Relaxed surfaces of Pt8Si3B (Cm)

Miller indices refer to the conventional cell with roughly a = 5.6 Å, b = 5.6 Å, c = 11.4 Å, beta = 95.3°. A slab's termination, or an adsorbate's site, needn't be the most stable one. Unless it was free, the lattice is the bulk crystal's, which may come from another functional.

A (001) slab (2 B, 16 Pt and 6 Si atoms), relaxed in r2SCAN with the first 10 atoms held:
24
Lattice="5.5662 0 0 0 5.5971 0 0 0 25.6928" pbc="T T F"
Pt 1.39 2.459 11.233
Pt 4.176 2.459 11.233
Pt 1.393 5.258 11.233
Pt 4.173 5.258 11.233
Si 0 1.095 12.659
Si 2.783 3.894 12.659
Pt 1.395 2.482 14.146
Pt 4.171 2.482 14.146
Pt 1.388 5.28 14.146
Pt 4.178 5.28 14.146
Si 0 5.498 7.396
Pt 1.407 1.317 8.65
Pt 4.159 1.317 8.65
Pt 1.401 4.089 8.661
Pt 4.165 4.089 8.661
B 0 2.721 9.554
B 2.783 5.535 9.562
Si 2.783 1.068 15.66
Si 0 3.871 15.656
Pt 1.361 2.444 17.059
Pt 4.205 2.444 17.059
Pt 1.36 5.301 17.069
Pt 4.206 5.301 17.069
Si 2.783 3.864 18.243

A (001) slab (1 B, 8 Pt and 3 Si atoms), relaxed in r2SCAN with the first 5 atoms held:
12
Lattice="3.9468 0 0 -0.0219 3.9468 0 0 0 24.088" pbc="T T F"
Pt 1.94 0.028 10.023
Pt 3.908 2.006 10.023
Si 1.938 1.997 11.497
Pt 1.946 0.024 12.979
Pt 3.911 2.001 12.979
Pt 1.939 0.034 7.117
Pt 3.902 2.007 7.117
Si 3.913 0.034 8.451
Si 3.919 0.027 14.439
Pt 1.946 0.027 15.997
Pt 3.909 2 15.997
B 1.936 2 16.695

A (10-2) slab (5 B, 40 Pt and 15 Si atoms), relaxed in r2SCAN with the first 16 atoms held:
60
Lattice="5.5662 0 0 0 15.3213 0 0 0 23.3605" pbc="T T F"
B 0 1.313 9.964
Pt 1.393 4.639 11.301
Pt 4.173 4.639 11.301
Si 2.783 6.611 11.377
Pt 1.395 8.661 11.45
Pt 4.171 8.661 11.45
Si 2.783 10.698 11.527
Pt 1.389 12.733 11.59
Pt 4.177 12.733 11.59
Si 2.783 14.762 11.649
Pt 1.399 1.492 11.697
Pt 4.168 1.492 11.697
B 2.783 3.168 12.059
Pt 1.39 6.494 13.397
Pt 4.176 6.494 13.397
Si 0 8.466 13.473
Pt 1.385 0.742 7.238
Pt 4.181 0.742 7.238
Si 2.783 2.734 7.166
B 2.783 14.548 7.198
Pt 1.431 4.781 7.32
Pt 4.135 4.781 7.32
Si 2.783 6.82 7.301
Pt 1.437 8.863 7.505
Pt 4.129 8.863 7.505
Si 2.783 10.913 7.466
Pt 1.43 12.973 7.593
Pt 4.136 12.973 7.593
Pt 1.39 2.718 9.214
Pt 4.176 2.718 9.214
Si 0 4.697 9.248
Pt 1.384 6.733 9.36
Pt 4.182 6.733 9.36
Si 0 8.78 9.412
Pt 1.382 10.839 9.509
Pt 4.184 10.839 9.509
Si 0 12.899 9.54
Pt 1.376 14.906 9.701
Pt 4.19 14.906 9.701
Pt 1.38 10.566 13.525
Pt 4.186 10.566 13.525
Si 0 12.612 13.629
Pt 1.387 14.658 13.656
Pt 4.18 14.658 13.656
Si 0 1.351 13.775
Pt 1.386 3.374 13.781
Pt 4.18 3.374 13.781
B 0 5.022 14.24
B 2.783 6.822 15.367
Pt 1.423 8.457 15.426
Pt 4.143 8.457 15.426
Pt 1.434 12.531 15.543
Pt 4.133 12.531 15.543
Si 2.783 10.498 15.585
Pt 1.428 1.258 15.709
Pt 4.138 1.258 15.709
Si 2.783 14.549 15.724
Pt 1.414 5.257 15.844
Pt 4.152 5.257 15.844
Si 2.783 3.253 15.924

A (012) slab (6 B, 48 Pt and 18 Si atoms), relaxed in r2SCAN with the first 24 atoms held:
72
Lattice="5.5971 0 0 1.0395 15.986 0 0 0 24.5039" pbc="T T F"
B 2.867 3.221 11.105
Pt 2.459 5.341 11.224
Pt 5.258 5.343 11.223
Si 3.894 7.334 11.218
Pt 2.482 9.368 11.257
Pt 5.28 9.373 11.252
Si 3.872 11.397 11.282
Pt 2.475 13.432 11.314
Pt 5.274 13.429 11.318
Si 3.885 15.462 11.348
Pt 1.45 1.519 11.402
Pt 4.249 1.529 11.392
B 5.666 1.283 13.102
Pt 2.459 3.405 13.22
Pt 5.258 3.403 13.222
Si 1.095 5.396 13.215
Pt 2.482 7.435 13.249
Pt 5.28 7.43 13.255
Si 1.073 9.459 13.28
Pt 2.475 11.491 13.315
Pt 5.274 11.494 13.312
Si 1.087 13.524 13.345
Pt 2.49 15.577 13.389
Pt 5.288 15.567 13.399
Si 3.878 11.365 7.23
Si 2.807 3.48 7.332
B 3.002 7.126 7.328
Pt 5.276 9.413 7.339
Pt 2.518 13.407 7.343
Si 3.872 15.427 7.273
Pt 1.476 1.466 7.415
Pt 4.179 1.474 7.425
Pt 4.211 5.462 7.427
Pt 2.578 9.172 7.363
Pt 5.225 13.409 7.352
Pt 1.482 5.511 7.489
B 5.639 5.231 9.045
Pt 5.192 7.33 9.191
Si 1.073 9.365 9.22
Si 5.64 1.476 9.331
Pt 2.467 11.373 9.268
Pt 5.277 11.402 9.309
Si 1.08 13.416 9.254
Pt 1.432 3.518 9.42
Pt 4.243 3.495 9.435
Pt 2.349 7.317 9.358
Pt 2.466 15.435 9.352
Pt 5.275 15.443 9.353
B 3.897 15.275 15.081
Pt 2.47 1.446 15.167
Pt 5.263 1.394 15.203
Pt 2.505 5.42 15.23
Pt 5.299 5.423 15.226
Si 3.917 3.401 15.258
Si 3.883 7.435 15.307
Pt 2.483 9.465 15.271
Pt 5.265 9.469 15.272
Si 3.87 11.514 15.341
Pt 2.476 13.579 15.345
Pt 5.253 13.575 15.34
B 1.096 13.168 17.078
Pt 6.498 15.296 17.069
Pt 3.753 15.5 17.101
Si 1.147 1.386 17.224
Pt 2.482 3.414 17.188
Pt 5.365 3.402 17.176
Pt 2.446 7.444 17.214
Pt 5.343 7.44 17.209
Pt 2.425 11.532 17.23
Pt 5.339 11.531 17.223
Si 1.104 5.418 17.311
Si 1.082 9.474 17.349

A (11-2) slab (4 B, 32 Pt and 12 Si atoms), relaxed in r2SCAN with the first 22 atoms held:
48
Lattice="3.9468 0 0 0.6933 13.5239 0 0 0 26.2499" pbc="T T F"
Pt 1.963 6.654 10.578
Pt 3.917 10.207 10.687
Pt 1.256 0.257 10.778
Si 3.943 5.386 11.355
Si 1.943 8.951 11.475
Si 3.915 12.504 11.572
B 1.252 2.154 11.9
Pt 1.943 4.189 12.131
Pt 3.92 7.696 12.248
Pt 3.208 1.297 12.444
Pt 1.935 11.253 12.364
Pt 3.908 5.235 13.806
Pt 1.941 8.744 13.926
Pt 3.895 12.296 14.035
Pt 1.234 2.347 14.126
Si 3.921 7.476 14.703
Si 1.921 11.041 14.823
Si 3.199 1.07 14.921
B 1.23 4.244 15.248
Pt 1.921 6.279 15.479
Pt 3.898 9.786 15.596
Pt 1.913 13.343 15.712
Pt 3.954 0.886 7.288
Pt 1.981 4.403 7.4
Pt 3.926 7.931 7.57
Pt 1.941 11.516 7.675
Si 3.961 3.175 7.917
Si 1.957 6.715 8.059
Si 3.92 10.281 8.161
B 2.021 13.466 8.514
Pt 1.972 2.031 8.785
Pt 3.941 5.515 8.924
Pt 1.95 9.082 9.045
Pt 3.909 12.631 9.179
Pt 3.923 3.121 10.452
Pt 3.182 3.392 15.804
Pt 3.884 7.44 17.082
Pt 3.183 0.958 17.35
Pt 1.92 10.88 17.26
Pt 1.194 4.501 17.463
Si 3.886 9.705 18.134
Si 1.91 13.276 18.231
Si 3.171 3.308 18.339
B 1.219 6.437 18.564
Pt 1.876 8.447 18.678
Pt 3.888 12.063 18.707
Pt 1.203 2.086 18.848
Pt 3.152 5.655 18.929

A (111) slab (3 B, 24 Pt and 9 Si atoms), relaxed in r2SCAN with the first 14 atoms held:
36
Lattice="3.9468 0 0 0.7589 12.3905 0 0 0 24.7792" pbc="T T F"
Pt 2.722 12.136 10.36
Pt 3.945 5.997 10.764
B 1.989 6.939 11.141
Pt 0.72 8.689 11.1
Pt 1.957 2.482 11.48
Si 3.936 3.856 12.031
Pt 0.732 11.393 12.183
Pt 1.971 5.248 12.601
Si 1.943 0.364 12.748
Pt 2.68 7.944 12.926
Pt 3.917 1.738 13.304
Si 0.733 9.274 13.442
Pt 2.7 10.646 14.015
Pt 3.923 4.506 14.419
Pt 3.897 7.79 7.374
B 1.935 8.631 7.524
Pt 0.796 10.383 7.528
Pt 1.963 4.213 8.049
Si 3.936 5.515 8.287
Pt 3.946 0.651 8.632
Si 1.968 1.959 8.985
Pt 1.965 6.839 8.98
Pt 2.701 9.522 9.356
Pt 3.934 3.273 9.661
Si 0.754 10.858 9.798
Pt 0.691 7.151 14.73
B 1.942 5.304 14.803
Pt 1.944 0.891 15.12
Si 3.931 2.205 15.79
Pt 0.717 9.754 15.813
Pt 1.97 3.503 16.023
Si 2.693 11.054 16.5
Pt 2.611 6.216 16.561
Pt 4.67 12.354 16.75
Si 0.69 7.525 17.139
Pt 2.677 8.806 17.439

A (112) slab (4 B, 32 Pt and 12 Si atoms), relaxed in r2SCAN with the first 21 atoms held:
48
Lattice="3.9468 0 0 0.7808 14.3541 0 0 0 25.8372" pbc="T T F"
Pt 1.979 2.351 10.63
Pt 3.967 5.932 10.833
Si 0.777 10.791 11.102
Si 2.745 14.334 11.317
B 2.011 6.747 11.437
Si 3.958 3.539 11.513
Pt 0.742 8.45 11.843
Pt 2.744 11.972 12.005
Pt 3.938 1.167 12.205
Pt 1.993 4.74 12.418
Pt 2.702 7.265 13.419
Pt 0.754 10.789 13.578
Pt 2.738 14.333 13.785
Pt 3.945 3.56 13.988
Si 0.755 8.419 14.257
Si 2.724 11.962 14.471
B 1.989 4.375 14.591
Si 3.936 1.167 14.667
Pt 0.72 6.078 14.998
Pt 2.722 9.6 15.16
Pt 0.751 13.149 15.359
Pt 2.806 12.16 7.35
Pt 3.957 1.345 7.513
Pt 1.977 4.899 7.718
Pt 3.919 8.459 7.913
Si 0.819 13.308 7.867
Si 1.98 2.514 8.108
Si 3.952 6.076 8.308
B 1.997 9.244 8.283
Pt 0.801 10.899 8.701
Pt 1.985 0.092 8.898
Pt 3.949 3.638 9.094
Pt 1.989 7.189 9.308
Pt 2.724 9.675 10.33
Pt 0.777 13.195 10.423
Pt 1.966 2.312 15.496
Pt 2.718 4.778 16.554
Pt 0.758 8.328 16.698
Pt 2.719 11.87 16.893
Pt 3.892 1.158 17.087
Si 0.774 5.898 17.485
B 1.969 1.875 17.711
Si 2.725 9.436 17.684
Si 0.737 13.011 17.874
Pt 0.782 3.542 17.999
Pt 2.739 7.071 18.103
Pt 0.748 10.612 18.271
Pt 2.704 14.213 18.377
